Relaxed point defects in B14O (R3m)

Each is one defect in a periodic cell, named by the atoms that it adds and removes. Nearby atoms may have rearranged, and its site needn't be the most stable one. Unless it was free, the lattice is the bulk crystal's, which may come from another functional.

One B vacancy (B111O8, net moment 1 μB), relaxed in r2SCAN:
119
Lattice="-5.7377 3.3127 8.1264 -5.7377 -3.3127 -8.1264 0 0 24.3793" pbc="T T T"
B -4.874 -2.762 -6.692
B -4.237 -2.418 -3.758
B -7.284 -2.416 -3.736
O -5.74 -3.287 -3.367
B -3.811 -1.112 -2.651
B -1.969 -1.112 -2.653
B -7.699 -1.114 -2.624
B -5.719 -3.281 -1.996
B -5.705 -1.643 -0.332
B -4.239 -0.865 0.301
B -1.543 -0.865 0.31
B -7.059 -0.796 0.305
O -2.894 -1.642 0.487
B -5.689 -1.075 1.417
B -6.654 0.529 1.419
B -4.783 0.495 1.417
B -1.005 0.516 1.422
B -8.571 -1.676 1.956
B -5.725 -2.232 2.695
B -2.89 -1.644 3.65
B -7.193 -2.457 3.747
B -8.636 0.009 3.736
B -4.308 -2.468 3.764
B -2.886 -0.004 3.764
B -5.758 -1.743 4.374
B -7.302 0.903 4.35
B -4.238 0.889 4.374
O -5.751 0.008 4.671
B -4.819 -2.755 5.501
B -6.685 -2.746 5.499
B -8.628 0.605 5.474
B -2.892 0.582 5.501
B -3.834 2.193 5.499
B -5.759 0.012 6.03
B -3.793 -2.169 6.772
B -7.727 -2.138 6.751
B -8.624 -0.551 6.751
B -2.886 -0.6 6.772
B -5.743 0.003 7.546
B -0.028 0.007 7.645
B -10.035 -0.772 7.795
B -7.213 -0.755 7.817
B -4.319 -0.819 7.839
B -1.443 -0.832 7.828
B -5.822 1.655 7.817
B -7.394 -2.321 8.43
B -2.861 -0.084 8.449
B -8.629 0.112 8.437
B -4.556 2.595 8.43
O -2.737 1.571 8.743
B -9.556 -1.044 9.548
B -3.811 -1.112 9.568
B -1.949 -1.124 9.573
B -7.732 -1.034 9.554
B -5.839 2.244 9.554
B -10.558 -0.501 10.832
B -6.706 -0.495 10.833
B -4.869 -0.502 10.818
B -0.909 -0.505 10.82
B -5.793 1.087 10.833
B -5.766 -3.293 11.6
B -2.9 1.672 11.6
B -5.771 -1.646 11.883
B -7.208 0.849 11.9
B -4.329 0.852 11.883
B -7.101 -0.765 12.517
B -4.431 -0.755 12.5
B -1.343 -0.742 12.501
B -5.757 1.563 12.517
O -2.907 -1.634 12.801
B -5.767 -1.059 13.624
B -6.69 0.55 13.629
B -4.835 0.555 13.624
B -2.897 -1.64 14.155
B -5.778 -2.259 14.875
B -7.701 1.133 14.896
B -3.801 1.164 14.875
B -2.885 -1.647 15.677
B -8.627 -1.635 15.772
B -4.335 -2.463 15.935
B -2.903 0.017 15.935
B -8.608 0.01 15.954
B -5.795 -1.788 16.554
B -9.964 0.863 16.575
B -7.249 0.872 16.571
B -4.218 0.944 16.554
O -11.335 -0.071 16.87
O -5.809 0.041 16.862
B -8.607 0.594 17.699
B -2.914 0.633 17.688
B -5.775 0.022 18.217
B -3.818 -2.167 18.936
B -8.624 -0.616 18.946
B -2.901 -0.579 18.936
B -5.763 0.015 19.736
B -7.187 -0.821 20.014
B -4.333 -0.811 20
B -1.457 -0.807 19.989
B -5.751 1.665 20.014
B -8.635 -0.122 20.628
B -2.893 -0.09 20.621
B -4.419 2.547 20.644
O -2.893 1.645 21.013
B -5.754 2.256 21.756
B -2.887 1.624 22.384
B -6.652 -0.515 23.006
B -4.816 -0.532 23
B -0.966 -0.537 23.004
B -5.748 1.049 23.006
B -4.298 0.793 24.047
B -1.48 0.795 24.048
B -7.182 0.834 24.075
B -5.709 1.542 24.684
B -5.703 3.292 26.335
B -7.715 1.142 27.05
B -3.798 1.105 27.074
B -1.976 1.113 27.085
B -4.338 2.489 28.126
B -4.881 2.792 31.13
